Relaxed structures from a DFT study of a neutral Sb atom on Si's site in clean Si(001)-2×1, with its top two layers of Ge

They can include metastable forms and reference structures, such as a clean host or a free molecule. Learned potentials proposed many of the starting structures, and made any amorphous part.

A slab (Ge32H32SbSi191, net moment 1 μB), relaxed in r2SCAN+rVV10 with the first 64 atoms held:
256
Lattice="15.3748 0 0 0 15.3748 0 0 0 32.5" pbc="T T F"
H 1.133 1.922 6
H 2.711 1.922 6
H 4.977 1.922 6
H 6.554 1.922 6
H 8.82 1.922 6
H 10.398 1.922 6
H 12.664 1.922 6
H 14.242 1.922 6
H 1.133 5.766 6
H 2.711 5.766 6
H 4.977 5.766 6
H 6.554 5.766 6
H 8.82 5.766 6
H 10.398 5.766 6
H 12.664 5.766 6
H 14.242 5.766 6
H 1.133 9.609 6
H 2.711 9.609 6
H 4.977 9.609 6
H 6.554 9.609 6
H 8.82 9.609 6
H 10.398 9.609 6
H 12.664 9.609 6
H 14.242 9.609 6
H 1.133 13.453 6
H 2.711 13.453 6
H 4.977 13.453 6
H 6.554 13.453 6
H 8.82 13.453 6
H 10.398 13.453 6
H 12.664 13.453 6
H 14.242 13.453 6
Si 0 1.922 6.968
Si 3.844 1.922 6.968
Si 7.687 1.922 6.968
Si 11.531 1.922 6.968
Si 0 5.766 6.968
Si 3.844 5.766 6.968
Si 7.687 5.766 6.968
Si 11.531 5.766 6.968
Si 0 9.609 6.968
Si 3.844 9.609 6.968
Si 7.687 9.609 6.968
Si 11.531 9.609 6.968
Si 0 13.453 6.968
Si 3.844 13.453 6.968
Si 7.687 13.453 6.968
Si 11.531 13.453 6.968
Si 0 0 8.327
Si 3.844 0 8.327
Si 7.687 0 8.327
Si 11.531 0 8.327
Si 0 3.844 8.327
Si 3.844 3.844 8.327
Si 7.687 3.844 8.327
Si 11.531 3.844 8.327
Si 0 7.687 8.327
Si 3.844 7.687 8.327
Si 7.687 7.687 8.327
Si 11.531 7.687 8.327
Si 0 11.531 8.327
Si 3.844 11.531 8.327
Si 7.687 11.531 8.327
Si 11.531 11.531 8.327
Si 1.922 0 9.684
Si 5.765 0 9.688
Si 9.61 0 9.683
Si 13.453 0 9.689
Si 1.922 3.842 9.685
Si 5.76 3.827 9.68
Si 9.614 3.827 9.675
Si 13.453 3.842 9.691
Si 1.922 7.687 9.686
Si 5.768 7.687 9.685
Si 9.607 7.687 9.68
Si 13.453 7.687 9.691
Si 1.922 11.533 9.685
Si 5.76 11.548 9.679
Si 9.614 11.548 9.675
Si 13.453 11.533 9.691
Si 1.92 1.921 11.043
Si 9.613 1.916 11.049
Si 1.918 5.765 11.042
Si 5.732 5.752 11.028
Si 9.642 5.752 11.019
Si 1.917 9.61 11.042
Si 5.732 9.623 11.027
Si 9.642 9.623 11.019
Si 1.92 13.454 11.044
Si 9.613 13.458 11.049
Si 5.762 1.917 11.057
Si 13.455 1.92 11.053
Si 13.457 5.765 11.052
Si 13.457 9.61 11.052
Si 5.762 13.458 11.057
Si 13.455 13.454 11.053
Si 7.692 5.607 12.306
Si 7.692 9.767 12.306
Si 0.006 1.921 12.411
Si 3.834 1.918 12.411
Si 7.692 1.901 12.409
Si 11.53 1.918 12.411
Si 0.006 5.763 12.414
Si 3.828 5.756 12.418
Si 11.535 5.756 12.418
Si 0.005 9.611 12.414
Si 3.828 9.62 12.417
Si 11.535 9.62 12.418
Si 0.006 13.453 12.411
Si 3.834 13.457 12.412
Si 7.693 13.473 12.409
Si 11.53 13.458 12.412
Si 0.008 0 13.771
Si 3.831 0.001 13.777
Si 7.693 0 13.784
Si 11.524 0.001 13.777
Si 0.011 3.841 13.774
Si 3.829 3.836 13.776
Si 7.698 3.798 13.795
Si 11.534 3.836 13.777
Si 0.006 7.688 13.771
Si 3.787 7.689 13.764
Sb 7.693 7.687 13.789
Si 11.566 7.688 13.765
Si 0.011 11.533 13.774
Si 3.829 11.539 13.776
Si 11.533 11.54 13.777
Si 7.698 11.576 13.795
Si 5.759 0 15.122
Si 13.456 0 15.117
Si 5.756 3.836 15.12
Si 13.461 3.841 15.123
Si 13.472 7.688 15.131
Si 5.756 11.537 15.121
Si 13.461 11.533 15.123
Si 1.918 0 15.154
Si 9.61 0 15.156
Si 1.92 3.841 15.159
Si 9.625 3.837 15.157
Si 1.897 7.688 15.167
Si 5.596 7.688 15.246
Si 1.92 11.534 15.158
Si 9.625 11.538 15.157
Si 9.773 7.687 15.28
Si 1.92 1.919 16.525
Si 5.765 1.918 16.482
Si 9.612 1.918 16.53
Si 13.456 1.918 16.474
Si 5.75 5.728 16.516
Si 1.917 5.761 16.529
Si 13.456 5.762 16.478
Si 1.917 9.615 16.53
Si 5.751 9.645 16.518
Si 13.455 9.614 16.48
Si 1.92 13.456 16.525
Si 5.763 13.455 16.48
Si 9.612 13.457 16.53
Si 13.456 13.457 16.473
Si 9.625 5.73 16.566
Si 9.625 9.645 16.567
Si 3.866 1.92 17.863
Si 7.663 1.928 17.864
Si 11.564 1.918 17.861
Si 15.349 1.924 17.862
Si 3.849 5.757 17.888
Si 7.661 5.766 17.879
Si 11.577 5.758 17.887
Si 15.348 5.764 17.869
Si 3.849 9.616 17.889
Si 7.663 9.608 17.883
Si 11.576 9.617 17.89
Si 15.347 9.615 17.87
Si 7.661 13.446 17.861
Si 3.865 13.453 17.863
Si 11.564 13.457 17.86
Si 15.349 13.453 17.862
Si 3.893 -0.001 19.225
Si 11.582 -0.001 19.226
Si 15.344 0.001 19.219
Si 3.866 3.832 19.236
Si 7.644 3.841 19.239
Si 11.563 3.83 19.228
Si 15.32 3.842 19.23
Si 3.898 7.686 19.241
Si 7.665 7.685 19.238
Si 11.58 7.687 19.243
Si 15.344 7.689 19.225
Si 3.865 11.54 19.237
Si 7.643 11.536 19.24
Si 11.561 11.547 19.23
Si 15.319 11.538 19.231
Si 7.662 15.372 19.212
Si 1.929 0.001 20.501
Si 1.904 3.841 20.512
Si 9.61 3.853 20.516
Si 1.929 7.688 20.508
Si 9.622 7.679 20.524
Si 1.903 11.533 20.512
Si 9.607 11.518 20.519
Si 9.617 15.368 20.498
Si 13.471 0.003 20.665
Si 5.747 3.849 20.67
Si 13.433 3.845 20.668
Si 5.787 7.685 20.678
Si 13.473 7.691 20.673
Si 5.747 11.522 20.671
Si 13.432 11.537 20.669
Si 5.786 15.373 20.653
Si 1.914 1.918 21.842
Si 9.606 1.916 21.825
Si 1.917 5.766 21.842
Si 1.914 9.61 21.845
Si 1.915 13.458 21.839
Si 9.607 13.452 21.839
Si 9.588 5.763 21.864
Si 9.584 9.6 21.852
Si 5.772 1.917 22.034
Si 13.439 1.925 22.047
Si 13.423 9.618 22.05
Si 5.772 13.453 22.037
Si 13.439 13.459 22.05
Si 5.793 5.763 22.063
Si 13.426 5.765 22.051
Si 5.792 9.607 22.062
Ge 3.79 1.788 23.373
Ge 11.452 1.819 23.377
Ge 0.046 2.058 23.384
Ge 7.748 2.057 23.372
Ge 0.045 5.638 23.372
Ge 7.769 5.7 23.403
Ge 3.793 5.904 23.373
Ge 11.455 5.954 23.406
Ge 3.793 9.466 23.375
Ge 11.444 9.463 23.391
Ge 0.04 9.744 23.376
Ge 7.77 9.66 23.399
Ge 0.05 13.324 23.38
Ge 7.743 13.305 23.385
Ge 3.788 13.584 23.372
Ge 11.461 13.594 23.395
Ge 0.975 0.004 24.218
Ge 2.87 3.848 24.207
Ge 10.519 3.884 24.202
Ge 0.963 7.691 24.221
Ge 2.869 11.523 24.206
Ge 10.521 11.532 24.208
Ge 8.66 15.37 24.204
Ge 8.462 7.682 24.634
Ge 8.165 3.857 25.045
Ge 8.165 11.499 25.046
Ge 11.019 0.024 25.065
Ge 0.508 3.852 25.06
Ge 3.332 7.685 25.067
Ge 10.996 7.71 25.111
Ge 0.506 11.531 25.061
Ge 3.342 15.373 25.062
